Relaxed structures: Ir3Tc on amorphous ZrO2

The learned potential PET-MAD made the oxide and the electrode by melting and quenching. DFT then relaxed the atoms toward forces of 0.1 eV/Å.

A periodic stack of oxide and electrode (Ir64O84Tc21Zr42), relaxed in r2SCAN:
211
Lattice="10.5 0 0 0 10.5 0 0 0 26.3926" pbc="T T T"
Zr 2.166 8.206 0.154
Zr 9.789 0.444 0.313
Zr 2.305 2.799 0.28
Zr 7.666 3.072 0.614
Zr 9.875 5.777 0.663
O 0.858 9.689 0.714
O 3.515 4.312 0.756
O 3.749 6.798 0.95
O 6.014 9.773 1.036
O 1.045 6.806 1.115
O 0.816 1.669 1.345
O 0.95 4.229 1.251
O 6.374 7.17 1.26
O 3.483 1.461 1.352
O 3.312 9.31 1.378
O 6.158 1.858 1.61
O 6.182 4.475 1.643
O 8.711 9.614 1.71
O 8.798 1.675 1.846
O 8.867 4.365 1.889
O 9.034 6.885 2.14
Zr 2.468 5.493 2.156
Zr 4.818 8.211 2.269
Zr 2.075 0.225 2.356
Zr 7.204 0.224 2.599
Zr 10.4 2.877 2.861
Zr 7.285 5.989 2.861
Zr 5.695 3.128 3.292
O 3.873 4.513 3.418
O 2.977 7.175 3.421
Zr 9.415 8.497 3.386
O 0.689 9.543 3.443
O 5.796 9.502 3.555
O 1.15 4.584 3.745
O 5.519 6.861 3.655
O 1.562 1.89 3.754
O 7.064 1.781 3.979
O 3.108 10.059 3.978
O 4.461 1.927 4.348
O 6.77 4.537 4.302
O 7.912 7.337 4.321
O 8.22 9.922 4.34
O 0.159 7.321 4.546
O 9.694 2.206 4.699
Zr 2.93 3.239 4.815
Zr 1.913 8.463 4.84
Zr 4.166 6.242 5.16
Zr 6.472 8.451 5.291
Zr 0.368 5.514 5.517
O 4.204 8.473 5.585
Zr 4.097 0.156 5.673
Zr 7.916 1.131 5.742
O 2.209 6.578 5.864
Zr 0.701 1.458 6.045
O 4.135 4.419 5.976
O 8.965 5.05 6.007
O 1.328 3.606 6.093
O 6.164 10.473 6.055
O 2.825 1.622 6.202
O 5.952 6.559 6.184
O 1.56 9.921 6.241
O 9.595 0.398 6.624
Zr 7.043 4.769 6.587
O 7.11 2.754 6.68
Ir 1.211 6.697 7.833
Ir 6.976 9.363 7.845
Tc 1.97 3.809 8.044
Ir 9.737 4.721 8.003
Tc 1.069 9.387 8.223
Ir 5.613 7.144 8.333
Ir 9.296 8.184 8.527
Ir 9.067 0.282 8.655
Ir 10.477 2.443 8.814
Ir 7.749 2.688 8.77
Ir 3.494 5.655 8.795
Ir 2.341 1.309 8.896
Ir 3.173 8.151 8.918
Ir 4.548 10.14 8.915
Ir 4.837 2.228 8.965
Ir 7.931 6.08 9.119
Ir 5.787 4.691 9.301
Ir 6.735 0.5 10.024
Tc 1.012 5.014 9.969
Ir 0.861 7.704 10.177
Tc 7.039 8.29 10.245
Tc 3.295 3.711 10.47
Ir 9.147 4.306 10.547
Tc 0.508 10.375 10.52
Tc 4.871 7.022 10.733
Ir 9.036 1.695 10.89
Tc 3.735 1.013 11.038
Tc 1.278 2.294 11.112
Ir 5.803 2.829 11.211
Ir 9.134 7.107 11.238
Tc 2.712 9.014 11.367
Tc 7.107 5.487 11.562
Ir 2.497 6.227 11.593
Ir 8.705 9.73 11.581
Ir 5.261 9.315 11.98
Ir 4.741 4.975 12.346
Ir 0.476 4.404 12.518
Tc 6.713 0.876 12.573
Ir 7.98 3.273 12.667
Ir 0.383 8.682 12.699
Ir 1.822 0.502 12.812
Ir 3.026 2.967 12.969
Ir 7.26 7.734 12.974
Ir 10.248 1.997 13.403
Ir 4.712 7.291 13.721
Ir 4.284 0.635 13.82
Ir 9.549 6.624 13.821
Ir 5.698 2.913 13.927
Tc 1.585 6.452 13.86
Tc 2.68 8.793 13.895
Tc 7.148 5.451 14.197
Tc 8.932 9.694 14.19
Ir 6.313 9.585 14.481
Ir 7.981 1.521 14.65
Ir 9.32 4.071 14.682
Ir 3.818 4.948 14.687
Tc 1.409 3.807 14.85
Tc 0.413 8.463 15.347
Ir 2.047 0.256 15.359
Ir 3.531 2.513 15.533
Ir 7.929 7.615 15.702
Ir 10.156 0.991 15.963
Ir 2.998 7.067 15.971
Ir 4.172 9.391 15.951
Tc 5.557 6.522 16.11
Ir 5.794 1.252 16.179
Ir 6.127 4.034 16.241
Ir 0.588 5.965 16.31
Ir 8.487 5.25 16.862
Ir 8.124 2.647 17.005
Ir 0.029 3.499 16.982
Ir 2.614 4.451 17.095
Ir 6.41 9.309 17.188
Ir 8.921 9.776 17.431
Ir 1.993 1.771 17.525
Ir 1.066 9.758 17.65
Ir 9.569 7.374 17.831
Ir 4.407 2.732 17.924
Tc 1.696 7.56 18.116
Ir 4.405 7.872 18.105
Ir 4.306 0.201 18.186
Ir 5.017 5.193 18.186
Ir 7.035 7.034 18.186
Tc 7.217 0.816 18.302
Ir 10.047 1.387 18.52
O 0.122 6.806 19.663
O 2.96 7.371 19.717
Zr 2.326 2.324 20.137
O 3.644 0.59 20.181
O 7.054 1.152 20.166
O 0.21 2.441 20.302
O 2.038 4.441 20.262
O 5.024 5.053 20.318
O 8.73 4.216 20.413
O 7.098 6.992 20.368
Zr 3.525 9.126 20.741
Zr 8.679 2.187 20.847
Zr 0.112 4.954 20.794
O 5.534 9.571 20.855
Zr 6.919 5.044 20.958
Zr 3.364 5.788 21.113
Zr 10.473 8.086 21.365
O 8.801 9.198 21.379
O 1.53 9.431 21.365
O 3.873 2.644 21.475
Zr 5.45 1.113 21.558
Zr 6.949 8.508 21.697
O 6.793 2.996 21.756
O 1.439 6.538 21.961
O 4.291 7.513 22.116
O 9.378 6.415 22.217
O 9.348 1.409 22.612
O 0.434 4.156 22.59
O 6.974 0.009 22.69
O 3.667 9.998 22.717
O 1.721 1.741 22.832
O 3.176 4.846 22.9
O 6.716 5.44 22.908
O -0.001 8.912 23.341
Zr 1.618 10.297 23.332
O 5.204 1.912 23.435
Zr 3.386 2.863 23.489
Zr 8.783 10.105 23.528
O 8.605 3.824 23.676
O 7.565 8.111 23.683
Zr 1.492 5.585 23.811
Zr 6.568 3.422 23.896
Zr 10.29 2.709 24.004
Zr 8.422 6.045 24.027
Zr 4.158 8.343 24.029
O 0.123 0.649 24.716
O 1.678 3.593 24.812
O 4.82 4.172 24.769
O 2.657 6.939 24.813
O 2.548 9.381 24.901
O 10.304 5.561 24.992
O 5.495 7.118 25.149
O 5.333 9.694 25.052
O 3.402 1.688 25.274
O 8.294 10.044 25.509
O 6.602 2.039 25.551
O 7.227 4.704 25.647
O 9.365 2.518 25.897
O 8.515 7.045 25.886
Zr 6.959 8.443 25.963
Zr 5.056 0.87 26.251
Zr 5.191 5.423 26.324

A periodic stack of oxide and electrode (Ir64O84Tc21Zr42), relaxed in r2SCAN:
211
Lattice="10.5 0 0 0 10.5 0 0 0 26.7896" pbc="T T T"
O 0.117 8.047 0.002
Zr 6.71 8.238 0.098
Zr 8.071 1.459 0.309
Zr 4.167 10.286 0.353
Zr 3.821 3.191 0.557
O 7.659 3.504 0.778
O 7.18 10.226 0.934
O 2.005 2.492 1.128
O 10.376 4.65 1.092
O 6.023 6.457 1.095
O 9.989 2.097 1.153
Zr 9.82 6.634 1.379
O 4.997 8.752 1.362
O 2.335 10.213 1.386
O 4.751 1.431 1.634
O 8.255 8.064 1.581
O 2.478 7.321 1.717
O 4.092 4.688 1.924
O 0.021 10.142 1.991
Zr 4.355 7.02 2.302
Zr 8.958 3.51 2.433
O 7.92 1.499 2.532
Zr 1.194 1.488 2.644
Zr 8.482 9.781 2.59
O 8.53 5.572 2.666
Zr 1.618 8.684 2.925
O 10.454 7.511 3.085
Zr 5.869 1.143 3.404
O 0.068 2.819 3.642
O 3.622 8.541 3.663
O 6.768 9.802 3.735
O 2.782 2.658 3.841
O 5.909 3.136 3.778
Zr 4.094 4.282 3.917
O 1.681 0.057 4.09
O 5.182 6.163 4.073
O 2.599 5.608 4.261
O 8.504 3.842 4.478
O 9.33 10.031 4.518
Zr 8.571 6.038 4.631
O 4.371 0.662 4.848
O 7.634 7.741 5.214
O 1.453 8.329 5.313
O 7.029 1.25 5.373
Zr 3.632 9.289 5.497
O 10.3 5.596 5.565
Zr 10.25 3.398 5.677
Zr 2.913 1.992 5.771
Zr 6.829 3.241 5.753
Zr 7.524 9.819 5.752
Zr 0.408 10.103 5.828
O 4.568 3.428 5.914
O 7.06 5.345 5.854
Zr 1.823 6.299 5.879
O 0.64 1.605 6
Zr 5.759 6.918 5.965
O 1.787 3.911 6.249
O 3.715 7.282 6.187
O 5.614 9.047 6.352
O 2.493 0.083 6.669
O 8.654 3.14 6.881
O 9.241 9.666 6.973
Ir 4.76 3.683 8.105
Ir 2.242 3.648 8.244
Ir 7.398 3.069 8.48
Tc 2.617 0.784 8.625
Ir 5.28 1.211 8.631
Ir 5.288 6.278 8.62
Ir 6.05 8.973 8.601
Ir 2.058 6.335 8.687
Tc 9.061 8.926 8.758
Ir 1.784 8.922 9.208
Tc 7.524 7.076 9.612
Tc 10.223 7.057 9.689
Ir 9.153 2.159 10.025
Ir 4.029 9.935 10.021
Ir 1.242 2.135 10.08
Ir 8.862 4.821 10.129
Tc 6.232 4.536 10.182
Ir 3.647 4.697 10.192
Ir 0.985 4.716 10.287
Tc 3.715 7.379 10.268
Ir 7.782 10.297 10.336
Ir 10.367 10.408 10.481
Ir 6.468 1.952 10.661
Ir 6.059 8.474 11.261
Ir 1.071 8.281 11.595
Tc 8.903 8.373 11.639
Ir 2.037 0.421 11.948
Ir 10.211 6.15 12.139
Ir 7.482 6.269 12.133
Ir 4.978 0.5 12.203
Ir 2.287 3.314 12.238
Ir 4.95 3.388 12.215
Ir 10.163 3.47 12.192
Ir 7.574 3.661 12.234
Tc 2.389 6.036 12.197
Tc 8.617 1.28 12.314
Ir 4.906 6.134 12.281
Ir 3.575 8.825 12.387
Tc 10.189 9.817 13.305
Ir 7.355 9.748 13.402
Tc 6.514 1.845 13.745
Tc 0.772 1.759 13.852
Ir 3.543 1.709 14.026
Ir 3.575 4.638 14.141
Tc 1.011 4.757 14.07
Ir 8.872 4.99 14.066
Ir 1.007 7.411 14.141
Ir 6.232 7.474 14.13
Tc 8.839 7.642 14.163
Ir 6.288 4.577 14.285
Ir 2.051 9.969 14.44
Ir 3.71 7.285 14.458
Ir 4.75 9.863 14.614
Ir 8.783 0.972 14.892
Ir 10.052 3.327 15.601
Ir 2.171 3.08 15.832
Ir 4.831 3.003 16.042
Ir 10.127 6.273 16.046
Tc 7.809 9.247 15.96
Ir 2.26 5.954 16.142
Tc 7.544 6.083 16.07
Tc 0.029 8.944 16.133
Ir 6.484 0.986 16.212
Ir 7.592 3.411 16.346
Ir 5.027 5.62 16.346
Ir 0.52 1.035 16.363
Tc 3.117 0.645 16.539
Ir 5.282 8.221 16.566
Tc 2.638 8.542 16.603
Ir 0.772 4.559 17.75
Ir 8.789 7.761 17.821
Ir 3.373 4.282 17.907
Ir 9.166 10.414 17.85
Ir 0.996 7.279 18.048
Ir 9.603 2.572 18.074
Ir 4.906 1.458 18.208
Ir 8.533 5.039 18.191
Ir 3.737 6.869 18.187
Ir 6.569 9.81 18.164
Ir 1.825 2.238 18.334
Ir 1.319 10.054 18.271
Ir 5.917 4.002 18.364
Ir 6.386 6.752 18.413
Tc 3.904 9.488 18.524
Tc 7.385 1.752 18.577
O 9.147 5.668 20.101
O 1.121 6.828 20.073
O 7.185 7.765 20.107
O 5.424 3.762 20.31
O 1.532 2.899 20.417
Zr 0.501 4.872 20.389
O 3.41 9.059 20.385
O 0.786 10.415 20.352
O 8.04 1.408 20.598
Zr 10.348 1.774 20.65
Zr 7.709 9.795 20.735
Zr 3.056 7.025 20.872
O 3.823 1.717 21.125
Zr 7.031 3.175 21.318
Zr 3.626 3.664 21.402
Zr 8.271 6.77 21.533
O 9.308 8.602 21.458
O 5.958 9.882 21.562
O 9.73 3.562 21.721
O 4.464 5.861 21.681
Zr 4.071 10.412 21.773
O 2.018 5.124 21.872
O 7.406 4.973 22.083
Zr 0.535 9.466 22.13
O 1.859 7.943 22.367
O 10.291 0.921 22.576
O 5.303 3.604 22.811
O 6.769 7.432 22.843
O 7.881 10.192 22.974
O 2.353 10.343 23.045
O 4.404 8.607 23.147
O 7.657 2.405 23.151
O 9.32 6.238 23.342
O 2.751 3.077 23.367
Zr 5.691 5.834 23.458
O 4.847 0.86 23.583
Zr 8.957 4.083 23.664
Zr 6.276 9.253 23.819
Zr 2.08 4.995 24.138
Zr 9.065 0.649 24.25
O 3.692 6.221 24.224
Zr 2.768 8.153 24.214
O 10.433 9.308 24.213
Zr 2.729 1.33 24.36
Zr 5.88 2.446 24.45
O 7.153 4.503 24.57
O 0.22 4.388 24.682
O 1.237 6.836 24.686
Zr 9.652 7.475 24.947
O 7.885 8.621 25.143
O 7.091 1.101 25.32
O 9.236 2.577 25.284
O 6.03 6.688 25.341
O 1.125 1.334 25.553
O 5.378 9.4 25.695
O 2.632 9.597 25.696
O 4.044 1.554 25.91
O 2.445 4.002 25.947
O 5.305 3.759 26.04
O 9.396 0.128 26.252
O 8.614 6.275 26.382
Zr 0.494 3.24 26.46
Zr 6.813 5.144 26.547
Zr 0.752 9.981 26.697

A periodic stack of oxide and electrode (Ir64O84Tc21Zr42), relaxed in r2SCAN:
211
Lattice="10.5 0 0 0 10.5 0 0 0 26.9387" pbc="T T T"
O 8.749 4.508 0.134
Zr 6.821 6.016 0.096
Zr 3.943 8.331 0.206
O 0.712 0.6 0.337
Zr 1.763 5.477 0.261
Zr 7.865 2.555 0.453
Zr 2.072 2.096 0.717
O 6.037 1.614 0.819
O 5.09 6.644 0.871
O 8.565 0.664 0.998
O 6.42 4.189 1.079
O 6.888 9.063 1.401
O 8.2 6.634 1.542
O 2.66 6.966 1.451
O 0.311 6.043 1.554
O 2.47 4.046 1.708
Zr 4.758 3.353 1.803
O 9.661 8.91 1.785
O 3.619 1.224 1.872
Zr 5.537 0.067 2.225
Zr 10.169 0.443 2.223
O 8.896 2.957 2.287
Zr 9.194 5.004 2.314
O 4.284 8.877 2.303
O 1.167 1.808 2.602
Zr 0.948 7.734 2.626
Zr 4.388 6.878 2.988
Zr 7.907 8.177 2.963
O 1.332 9.685 3.051
O 5.718 2.237 3.172
O 4.335 4.827 3.222
O 6.415 6.847 3.319
O 7.033 10.074 3.584
Zr 2.616 0.727 3.71
O 0.17 4.264 3.773
Zr 2.178 4.37 3.944
O 9.936 7.298 3.918
O 9.329 0.861 4.008
O 2.309 6.667 3.979
O 8.059 4.818 4.093
O 3.192 2.662 4.247
O 4.5 0.15 4.36
Zr 8.993 2.879 4.482
Zr 5.273 2.776 5.074
O 4.737 7.041 5.099
O 7.802 8.191 5.062
Zr 6.721 6.105 5.255
O 7.279 1.973 5.354
Zr 7.793 10.432 5.385
O 2.128 0.362 5.67
O 5.782 4.49 5.798
O 2.672 4.756 5.922
O 10.183 2.425 5.989
Zr 9.6 7.636 6.009
Zr 2.969 6.78 6.076
O 9.681 9.722 6.09
Zr 4.358 10.296 6.399
O 4.428 1.811 6.611
O 8.332 6.165 6.594
O 0.955 7.096 6.616
O 6.32 9.875 6.635
Zr 0.451 0.764 6.66
O 3.3 8.649 6.918
Ir 3.071 4.892 8.063
Ir 3.946 2.304 8.558
Ir 8.262 6.747 8.599
Ir 1.52 2.545 8.663
Tc 1.148 6.8 8.651
Ir 7.159 9.199 8.682
Ir 5.669 6.391 8.841
Tc 2.93 8.864 8.865
Ir 9.791 8.836 9.049
Ir 8.941 0.894 9.114
Tc 1.296 0.055 9.323
Ir 5.105 0.176 9.266
Ir 6.61 2.273 9.429
Ir 9.578 3.897 9.484
Tc 4.775 4.235 9.792
Ir 7.238 4.809 9.984
Tc 1.455 4.68 10.053
Ir 3.184 6.527 10.225
Ir 5.144 8.302 10.326
Tc 9.958 6.445 10.561
Ir 0.209 1.948 10.733
Tc 1.254 8.28 10.8
Tc 7.192 0.245 10.927
Ir 7.883 8.082 10.937
Ir 4.572 2.01 11.124
Ir 3.357 10.139 11.063
Tc 9.848 10.113 11.252
Ir 8.243 2.622 11.366
Ir 3.475 4.388 11.967
Ir 10.319 4.179 12.088
Ir 2.089 2.112 12.335
Ir 6.081 4.046 12.258
Ir 1.565 6.12 12.304
Tc 8.162 5.636 12.356
Ir 5.911 6.959 12.584
Ir 3.356 8.056 12.603
Ir 5.599 9.553 12.552
Ir 9.975 7.992 12.812
Ir 1.436 9.971 12.981
Ir 6.475 1.542 13.117
Ir 10.077 1.415 13.348
Ir 8.136 9.886 13.291
Ir 3.92 0.843 13.475
Ir 8.304 3.53 13.926
Ir 1.749 4.002 13.989
Ir 3.602 5.971 14.242
Ir 4.461 3.335 14.278
Ir 10.079 5.616 14.257
Ir 6.364 5.248 14.517
Ir 8.005 7.289 14.47
Ir 1.497 7.693 14.525
Tc 1.685 1.189 14.934
Tc 10.277 9.81 15.01
Ir 5.973 10.194 14.998
Tc 5.412 7.712 15.052
Ir 3.368 9.484 15.198
Ir 8.294 1.149 15.287
Ir 10.377 3.094 15.536
Ir 4.259 1.328 15.995
Tc 6.574 3.155 16.108
Ir 1.548 5.62 16.128
Tc 8.441 4.895 16.235
Ir 10.012 7.502 16.264
Tc 7.9 9.163 16.263
Ir 2.647 3.329 16.378
Ir 4.852 5.098 16.651
Ir 3.353 7.369 16.674
Ir 1.369 9.286 16.948
Ir 6.842 6.848 17.055
Ir 6.617 0.855 17.327
Ir 8.751 2.628 17.549
Ir 9.472 0.093 17.551
Ir 0.944 1.847 17.594
Tc 5.094 9.194 17.637
Ir 0.171 4.404 17.894
Ir 4.719 2.844 17.96
Ir 3.312 0.547 18.235
Tc 6.889 4.455 18.23
Ir 2.879 4.969 18.407
Ir 8.983 6.337 18.361
Ir 1.035 6.903 18.351
Tc 4.981 6.731 18.617
Tc 7.383 9.095 18.663
Ir 3.045 8.647 19.06
Tc 1.033 10.473 19.101
O 7.447 3.236 19.913
O 7.712 0.202 20.039
Zr 6.162 1.548 19.975
O 1.398 7.515 20.345
O 2.654 4.87 20.501
O 5.473 6.535 20.547
O 7.545 8.335 20.69
O 0.401 10.495 20.938
Zr 4.575 4.699 21.005
Zr 0.765 5.527 21.011
Zr 5.136 8.598 20.991
O 9.149 5.574 21.072
O 4.857 2.725 21.171
O 5.229 0.108 21.251
O 0.16 3.525 21.372
Zr 8.863 9.967 21.541
Zr 8.56 3.529 21.611
Zr 1.616 8.901 21.898
Zr 7.624 6.685 21.959
O 9.157 1.554 22.08
O 6.764 4.815 22.06
O 3.527 8.048 22.168
O 10.085 8.426 22.284
O 2.456 0.272 22.396
Zr 0.845 1.782 22.458
Zr 4.223 1.316 22.633
O 2.664 2.726 22.743
O 6.815 2.151 22.788
O 6.08 7.851 22.83
O 1.316 6.276 22.864
O 4.284 5.204 22.995
O 7.798 9.96 23.206
O 8.53 3.726 23.736
O 8.603 6.658 23.671
Zr 3.314 6.802 23.815
O 0.035 0.615 23.946
Zr 6.221 3.919 23.894
O 0.706 3.271 24.026
O 1.671 8.559 24.022
Zr 8.228 1.359 24.13
O 4.993 0.129 24.18
Zr 10.343 7.417 24.225
O 4.551 2.724 24.255
Zr 6.232 8.98 24.492
Zr 2.62 3.39 24.741
O 4.457 7.877 25.112
O 6.447 5.286 25.239
Zr 9.825 4.087 25.299
O 6.761 2.503 25.436
O 2.861 5.412 25.384
O 2.559 1.326 25.53
Zr 1.192 10.18 25.476
O 7.35 -0.001 25.578
O 0.244 5.968 25.629
O 9.939 8.913 25.604
O 9.221 2.212 25.837
Zr 5.044 1.37 25.924
O 7.197 7.888 25.965
O 1.157 3.597 26.49
O 2.13 8.808 26.616
O 3.908 2.96 26.79
Zr 8.351 9.333 26.926
O 4.828 10.086 26.91

A periodic stack of oxide and electrode (Ir64O84Tc21Zr42), relaxed in r2SCAN:
211
Lattice="10.5 0 0 0 10.5 0 0 0 26.6269" pbc="T T T"
O 3.98 2.217 0.08
Zr 3.348 7.024 0.168
Zr 8.326 8.808 0.311
O 2.095 0.118 0.4
Zr 9.347 3.7 0.467
O 4.475 8.788 0.523
O 0.687 2.505 0.607
O 7.987 2.013 0.654
Zr 6.291 5.465 0.675
Zr 5.956 2.1 1.132
O 1.73 7.774 1.129
O 10.005 10.265 1.099
O 6.866 7.504 1.229
O 0.129 4.914 1.418
O 4.509 6.059 1.491
O 9.453 7.632 1.55
O 2.597 4.066 1.629
O 7.419 9.942 1.765
O 4.823 0.58 1.905
O 5.621 3.889 1.99
O 7.84 5.106 2.019
Zr 1.337 9.62 2.046
Zr 5.555 9.04 2.311
Zr 8.864 0.953 2.522
O 9.384 2.895 2.49
Zr 0.785 6.452 2.518
Zr 0.989 3.052 2.726
Zr 8.055 7.019 3.044
O 3.326 9.436 3.052
O 0.705 0.844 3.19
O 6.969 1.898 3.158
Zr 3.582 4.762 3.271
O 2.873 6.689 3.41
O 2.95 2.454 3.51
Zr 7.08 3.987 3.63
O 6.016 7.615 3.69
O 0.862 8.517 3.669
O 1.391 4.774 3.768
O 9.868 6.449 3.866
Zr 3.905 0.787 3.97
O 5.831 10.149 4.2
O 5.282 4.458 4.346
O 8.328 8.434 4.496
O 8.909 0.806 4.552
O 7.673 5.608 4.641
O 0.146 2.89 4.741
Zr 2.686 8.153 4.789
Zr 6.992 1.167 5.246
Zr 0.534 0.916 5.346
O 4.96 1.821 5.392
O 2.551 10.376 5.367
O 3.132 4.536 5.485
Zr 9.939 7.513 5.629
Zr 6.51 8.386 5.598
O 7.219 3.227 5.709
Zr 1.138 4.232 5.882
O 1.427 7.142 5.901
O 4.391 8.497 5.979
O 10.351 9.559 6.168
Zr 4.797 3.743 6.273
O 9.947 5.412 6.317
O 1.681 2.22 6.402
O 7.066 10.136 6.511
O 8.008 7.272 6.739
Zr 7.962 5.089 6.751
O 5.848 5.485 6.825
Tc 3.755 10.12 7.254
Tc 10.295 9.647 8.066
Ir 2.024 1.566 8.297
Ir 4.683 1.55 8.424
Ir 6.225 9.826 8.404
Ir 3.312 3.873 8.626
Tc 5.037 5.889 8.563
Ir 9.754 1.493 8.712
Ir 8.299 8.181 8.704
Tc 4.279 8.153 8.808
Ir 8.698 3.71 8.993
Ir 2.038 9.563 8.99
Ir 0.737 3.788 9.16
Ir 2.538 6.126 9.434
Ir 0.344 7.455 9.413
Ir 7.086 1.603 9.7
Ir 7.407 5.863 9.835
Ir 5.579 3.892 9.986
Ir 3.306 2.088 10.542
Ir 9.099 10.249 10.479
Tc 5.012 0.068 10.563
Ir 6.34 8.351 10.592
Ir 0.915 0.983 10.65
Ir 9.78 5.253 10.895
Tc 8.786 7.706 11.136
Tc 3.426 8.19 11.082
Tc 0.846 8.98 11.266
Tc 5.352 6.118 11.358
Ir 7.861 3.449 11.459
Ir 3.351 4.588 11.5
Ir 0.96 3.328 11.697
Ir 1.508 6.415 11.753
Tc 7.054 0.054 11.95
Ir 5.658 2.195 11.961
Ir 2.86 0.006 12.115
Ir 9.412 1.567 12.519
Tc 7.598 5.744 12.623
Ir 9.664 9.498 13.036
Tc 4.95 8.933 13.052
Ir 3.155 2.488 13.151
Ir 9.97 6.739 13.232
Ir 7.359 8.337 13.188
Tc 9.563 4.114 13.302
Ir 3.598 6.593 13.267
Ir 5.235 4.376 13.46
Ir 1.658 8.571 13.651
Ir 1.696 4.839 13.844
Ir 7.343 2.82 13.962
Ir 5.187 0.777 14.09
Ir 0.802 2.344 14.253
Tc 7.914 0.334 14.522
Tc 2.505 0.235 14.623
Ir 5.955 6.686 14.583
Ir 8.471 5.816 15.125
Ir 3.784 8.3 15.341
Ir 8.826 8.433 15.328
Ir 10.462 0.13 15.365
Ir 3.857 5.335 15.496
Ir 4.056 2.781 15.586
Ir 0.53 6.995 15.598
Ir 6.211 9.145 15.625
Ir 0.142 4.343 15.848
Tc 6.321 4.344 15.901
Ir 8.975 2.28 15.989
Tc 6.352 1.793 16.404
Ir 4.173 0.261 16.54
Ir 1.831 1.596 16.731
Ir 1.803 9.271 16.785
Ir 6.943 6.693 17.009
Tc 8.134 10.451 17.083
Ir 2.64 6.833 17.21
Ir 2.414 4.195 17.295
Ir 8.455 4.534 17.56
Ir 9.9 8.332 17.608
Ir 4.843 5.663 17.822
Ir 0.38 5.817 17.927
Ir 4.53 8.516 17.87
Ir 0.018 0.333 18.091
Tc 4.135 2.377 18.129
Ir 0.068 3.091 18.104
Tc 8.174 2.063 18.401
Ir 7.211 8.646 18.469
Tc 6.033 3.465 18.625
Ir 5.987 0.538 18.659
Ir 8.779 6.683 19.115
O 3.808 8.774 19.867
O 0.967 10.399 19.891
O 3.146 2.272 19.984
Zr 2.996 0.226 20.111
O 0.353 3.399 20.211
Zr 2.283 4.116 20.17
O 1.717 6.311 20.182
O 8.467 2.075 20.548
O 7.706 5.621 20.506
O 5.524 7.023 20.562
O 6.246 3.404 20.728
O 3.984 5.064 20.71
Zr 9.049 4.139 20.797
Zr 9.713 0.304 20.89
O 5.205 0.435 20.862
Zr 6.013 8.981 20.944
Zr 3.486 7.058 21.024
Zr 0.082 7.274 21.023
O 7.696 10.197 21.09
Zr 5.969 5.316 21.446
Zr 6.734 1.563 21.654
O 2.572 0.002 21.988
O 9.831 5.86 22.034
O 9.877 8.976 21.974
O 1.861 4.142 22.33
O 10.469 1.26 22.398
O 4.347 8.475 22.393
O 1.891 7.355 22.513
O 6.856 8.187 22.718
O 9.098 3.621 22.776
O 4.482 5.924 23.023
O 7.573 0.54 23.35
Zr 0.499 2.932 23.32
O 6.99 5.332 23.318
O 6.266 2.646 23.507
Zr 2.496 9.201 23.46
Zr 8.453 9.079 23.621
Zr 2.373 5.612 23.91
Zr 9.019 5.51 24.035
Zr 5.351 7.881 24.187
Zr 5.472 4.337 24.382
O 0.449 4.806 24.431
O 9.297 7.443 24.395
O 3.517 3.959 24.503
O 1.025 9.818 24.633
O 4.175 9.796 24.57
O 1.583 2.068 24.846
O 3.197 7.486 24.755
Zr 7.523 1.649 24.996
O 9.48 2.407 25.21
O 6.988 8.555 25.251
O 8.894 10.273 25.411
O 5.373 6.201 25.574
Zr 0.314 0.705 25.857
O 8.382 5.085 25.95
O 2.345 5.46 26.018
O 6.036 0.807 26.06
O 6.24 3.625 26.104
Zr 2.438 3.386 26.314
Zr 4.051 0.154 26.365
